Crystal record: ZnIn4Sb4S (R3m)

This crystal was modelled from ZnIn4P4S (R3m; itself a constructed crystal) by replacing P by Sb.

The geometry is from r2SCAN (our DFT code, 500 eV cutoff) under symmetry constraints. Single-point runs followed with the hybrid HSE06 (VASP). Values from PBEsol (our DFT code) follow a separate relaxation.

Computing times, on virtual CPUs of a shared AMD EPYC server
Method | k-points | One run
r2SCAN (our DFT code) | 6×6×6 | 2.4 min on 1 CPU
PBEsol (our DFT code) | 6×6×6 | 89 s on 1 CPU
r2SCAN+rVV10 (our DFT code) | 6×6×6 | 68 s on 1 CPU
TASK (VASP) | 6×6×6 | not given
sX-LDA (VASP) | 4×4×4 | not given
HSE06 (VASP) | 4×4×4 | not given
One run is the wall time to compute the 10-atom cell from scratch, at fixed geometry with those k-points, plus any analysis of its bands, orbitals and charges, which differs between methods.

A machine-learned potential finds that this structure, once disturbed, distorts and gains at least 24 meV per atom. Spin-orbit coupling is left out of the properties listed below, though the crystal holds Sb. The formation energy's elemental references include the S8 molecule.

{"space_group": "R3m (No. 160, hexagonal axes)", "abc_angstrom": [4.537, 4.537, 54.534], "angles": [90, 90, 120], "sites": [["Sb", "3a", 0, 0, 0.0435], ["Sb", "3a", 0, 0, 0.2537], ["Sb", "3a", 0, 0, 0.4466], ["Sb", "3a", 0, 0, 0.8502], ["S", "3a", 0, 0, 0.651], ["Zn", "3a", 0, 0, 0.996], ["In", "3a", 0, 0, 0.2017], ["In", "3a", 0, 0, 0.3947], ["In", "3a", 0, 0, 0.605], ["In", "3a", 0, 0, 0.7981]]}

Property | Method and value
Band gap (eV) | r2SCAN gives 0.00, HSE06 gives 0.26, PBEsol gives 0.00
Formation energy (eV/atom) | r2SCAN gives −0.277, PBEsol gives −0.111
Volume per atom (Å³) | r2SCAN gives 32.41, PBEsol gives 31.82
Highest TO phonon at Γ (cm⁻¹) | r2SCAN gives 299, PBEsol gives 291

It has no band gap in r2SCAN.

At 0 K, r2SCAN finds it unstable, with imaginary vibration at the zone centre (down to 26i cm⁻¹), though PBEsol finds no imaginary vibration at the zone centre.